Relaxed crystal structures

Mn3Os (P4/mmm), relaxed in r2SCAN:
{"group": "P4/mmm", "cell": {"a": 4.078, "c": 3.329}, "sites": [["Mn", "1a", 0, 0, 0], ["Mn", "2e", 0, 0.5, 0.5], ["Os", "1c", 0.5, 0.5, 0]]}

Mn4Os (I4/m), relaxed in r2SCAN:
{"group": "I4/m", "cell": {"a": 6.438, "c": 3.343}, "sites": [["Os", "2a", 0, 0, 0], ["Mn", "8h", 0.1976, 0.3898, 0]]}

MnOs (I41/amd), relaxed in r2SCAN:
{"group": "I4_1/amd", "origin": 2, "cell": {"a": 3.786, "c": 7.483}, "sites": [["Mn", "4a", 0, 0.75, 0.125], ["Os", "4b", 0, 0.25, 0.375]]}

Mn3Os (Immm), relaxed in r2SCAN:
{"group": "Immm", "cell": {"a": 3.103, "b": 4.212, "c": 8.429}, "sites": [["Os", "2a", 0, 0, 0], ["Mn", "2c", 0.5, 0.5, 0], ["Mn", "4j", 0.5, 0, 0.2576]]}

Mn3Os (Immm), relaxed in r2SCAN:
{"group": "Immm", "cell": {"a": 3.199, "b": 4.157, "c": 16.609}, "sites": [["Os", "4i", 0, 0, 0.1247], ["Mn", "4i", 0, 0, 0.3757], ["Mn", "2b", 0, 0.5, 0.5], ["Mn", "2d", 0.5, 0, 0.5], ["Mn", "4j", 0.5, 0, 0.2544]]}

Mn3Os (P1), relaxed in r2SCAN:
{"group": "P1", "cell": {"a": 6.584, "b": 6.604, "c": 6.654, "alpha": 90.14, "beta": 90.85, "gamma": 90.52}, "sites": [["Mn", "1a", 0, 0, 0], ["Mn", "1a", 0.0047, 0.8019, 0.6382], ["Mn", "1a", 0.0716, 0.6672, 0.2509], ["Mn", "1a", 0.1515, 0.4106, 0.5783], ["Mn", "1a", 0.2383, 0.321, 0.0763], ["Mn", "1a", 0.3171, 0.0673, 0.7492], ["Mn", "1a", 0.3877, 0.9247, 0.1402], ["Mn", "1a", 0.4061, 0.7605, 0.5056], ["Mn", "1a", 0.4913, 0.2357, 0.4022], ["Mn", "1a", 0.5601, 0.5602, 0.1581], ["Mn", "1a", 0.6538, 0.8145, 0.8418], ["Mn", "1a", 0.7531, 0.909, 0.3232], ["Mn", "1a", 0.8359, 0.1651, 0.6548], ["Mn", "1a", 0.8848, 0.3006, 0.2661], ["Mn", "1a", 0.8988, 0.4979, 0.9041], ["Os", "1a", 0.1374, 0.0517, 0.3768], ["Os", "1a", 0.2573, 0.6829, 0.8845], ["Os", "1a", 0.5122, 0.4266, 0.7636], ["Os", "1a", 0.635, 0.172, 0.0168], ["Os", "1a", 0.7541, 0.5451, 0.5111]]}

Mn3Os (I4mm), relaxed in r2SCAN:
{"group": "I4mm", "cell": {"a": 3.991, "c": 7.014}, "sites": [["Mn", "2a", 0, 0, 0], ["Mn", "4b", 0, 0.5, 0.2425], ["Os", "2a", 0, 0, 0.5041]]}
